Relaxed surfaces of ZrOsAs (Pnma)

Miller indices refer to the conventional cell with roughly a = 6.6 Å, b = 4.0 Å, c = 7.6 Å. A slab's termination, or an adsorbate's site, needn't be the most stable one. Unless it was free, the lattice is the bulk crystal's, which may come from another functional.

A (101) slab (8 As, 8 Os and 8 Zr atoms), relaxed in r2SCAN:
24
Lattice="4.0628 0 0 0 9.9463 0 0 0 23.3787" pbc="T T F"
As 1.016 7.362 7.386
Zr 3.047 9.435 7.782
Zr 1.016 4.458 7.873
As 1.016 1.302 8.184
Os 3.047 2.531 8.434
Os 3.047 6.781 8.768
Os 1.016 8.748 9.536
As 3.047 4.546 9.762
Os 1.016 3.262 10.379
Zr 3.047 0.941 10.67
Zr 1.016 6.155 10.883
As 3.047 8.134 10.932
As 1.016 1.813 12.446
Zr 3.047 3.791 12.496
Zr 1.016 9.005 12.709
Os 3.047 6.684 13
As 1.016 5.4 13.617
Os 3.047 1.199 13.843
Os 1.016 3.165 14.611
Os 1.016 7.415 14.945
As 3.047 8.645 15.195
Zr 3.047 5.488 15.506
Zr 1.016 0.511 15.596
As 3.047 2.584 15.993

A (101) slab with H added as an adsorbate (16 As, 1 H, 16 Os and 16 Zr atoms), relaxed in r2SCAN with the first 28 atoms held:
49
Lattice="8.1256 0 0 0 9.9463 0 0 0 23.3787" pbc="T T F"
As 1.016 7.362 6.136
As 5.078 7.362 6.136
Zr 3.047 9.435 6.532
Zr 7.11 9.435 6.532
Zr 1.016 4.458 6.623
Zr 5.078 4.458 6.623
As 1.016 1.302 6.934
As 5.078 1.302 6.934
Os 3.047 2.531 7.184
Os 7.11 2.531 7.184
Os 3.047 6.781 7.518
Os 7.11 6.781 7.518
Os 1.016 8.748 8.286
Os 5.078 8.748 8.286
As 3.047 4.546 8.512
As 7.11 4.546 8.512
Os 1.016 3.262 9.129
Os 5.078 3.262 9.129
Zr 3.047 0.941 9.42
Zr 7.11 0.941 9.42
Zr 1.016 6.155 9.633
Zr 5.078 6.155 9.633
As 3.047 8.134 9.682
As 7.11 8.134 9.682
As 1.016 1.813 11.196
As 5.078 1.813 11.196
Zr 3.047 3.791 11.246
Zr 7.11 3.791 11.246
Zr 1.016 9.02 11.404
Zr 5.078 9.013 11.391
Os 3.02 6.762 11.8
Os 7.137 6.762 11.8
As 5.078 5.401 12.349
As 1.016 5.369 12.402
Os 3.045 1.168 12.638
Os 7.112 1.168 12.638
Os 1.016 3.124 13.36
Os 5.078 3.16 13.367
As 3.034 8.661 13.586
As 7.123 8.661 13.586
Os 5.078 7.396 13.713
Os 1.016 7.327 13.798
Zr 1.016 0.488 14.332
Zr 5.078 0.475 14.309
Zr 3.108 5.484 14.299
Zr 7.049 5.484 14.299
As 3.048 2.567 14.773
As 7.109 2.567 14.773
H 1.016 6.738 15.382

A (101) slab (16 As, 16 Os and 16 Zr atoms), relaxed in r2SCAN with the first 28 atoms held:
48
Lattice="8.1256 0 0 0 9.9463 0 0 0 23.3787" pbc="T T F"
As 1.016 7.362 6.136
As 5.078 7.362 6.136
Zr 3.047 9.435 6.532
Zr 7.11 9.435 6.532
Zr 1.016 4.458 6.623
Zr 5.078 4.458 6.623
As 1.016 1.302 6.934
As 5.078 1.302 6.934
Os 3.047 2.531 7.184
Os 7.11 2.531 7.184
Os 3.047 6.781 7.518
Os 7.11 6.781 7.518
Os 1.016 8.748 8.286
Os 5.078 8.748 8.286
As 3.047 4.546 8.512
As 7.11 4.546 8.512
Os 1.016 3.262 9.129
Os 5.078 3.262 9.129
Zr 3.047 0.941 9.42
Zr 7.11 0.941 9.42
Zr 1.016 6.155 9.633
Zr 5.078 6.155 9.633
As 3.047 8.134 9.682
As 7.11 8.134 9.682
As 1.016 1.813 11.196
As 5.078 1.813 11.196
Zr 3.047 3.791 11.246
Zr 7.11 3.791 11.246
Zr 1.016 9.004 11.467
Zr 5.078 9.001 11.471
Os 3.047 6.677 11.744
Os 7.11 6.677 11.744
As 1.016 5.401 12.364
As 5.078 5.399 12.363
Os 3.047 1.201 12.585
Os 7.11 1.201 12.585
Os 1.016 3.165 13.364
Os 5.078 3.164 13.363
Os 1.016 7.412 13.698
Os 5.078 7.409 13.697
As 3.048 8.622 14.012
As 7.109 8.622 14.012
Zr 3.046 5.475 14.249
Zr 7.111 5.475 14.249
Zr 1.016 0.505 14.341
Zr 5.078 0.508 14.344
As 3.047 2.578 14.74
As 7.11 2.578 14.74

A (101) slab with H added as an adsorbate (16 As, 1 H, 16 Os and 16 Zr atoms), relaxed in HSE06+D4 with the first 28 atoms held:
49
Lattice="8.1256 0 0 0 9.9463 0 0 0 23.3787" pbc="T T F"
As 1.016 7.362 6.136
As 5.078 7.362 6.136
Zr 3.047 9.435 6.532
Zr 7.11 9.435 6.532
Zr 1.016 4.458 6.623
Zr 5.078 4.458 6.623
As 1.016 1.302 6.934
As 5.078 1.302 6.934
Os 3.047 2.531 7.184
Os 7.11 2.531 7.184
Os 3.047 6.781 7.518
Os 7.11 6.781 7.518
Os 1.016 8.748 8.286
Os 5.078 8.748 8.286
As 3.047 4.546 8.512
As 7.11 4.546 8.512
Os 1.016 3.262 9.129
Os 5.078 3.262 9.129
Zr 3.047 0.941 9.42
Zr 7.11 0.941 9.42
Zr 1.016 6.155 9.633
Zr 5.078 6.155 9.633
As 3.047 8.134 9.682
As 7.11 8.134 9.682
As 1.016 1.813 11.196
As 5.078 1.813 11.196
Zr 3.047 3.791 11.246
Zr 7.11 3.791 11.246
Zr 1.016 9.037 11.338
Zr 5.078 9.031 11.331
Os 3.021 6.734 11.763
Os 7.136 6.734 11.763
As 5.078 5.409 12.325
As 1.016 5.384 12.374
Os 3.045 1.156 12.603
Os 7.112 1.156 12.603
Os 1.016 3.141 13.309
Os 5.078 3.163 13.314
As 3.039 8.663 13.461
As 7.118 8.663 13.461
Os 5.078 7.424 13.643
Os 1.016 7.368 13.716
Zr 5.078 0.462 14.235
Zr 3.104 5.5 14.247
Zr 7.053 5.5 14.247
Zr 1.016 0.486 14.251
As 3.05 2.567 14.701
As 7.107 2.567 14.701
H 1.016 6.784 15.301
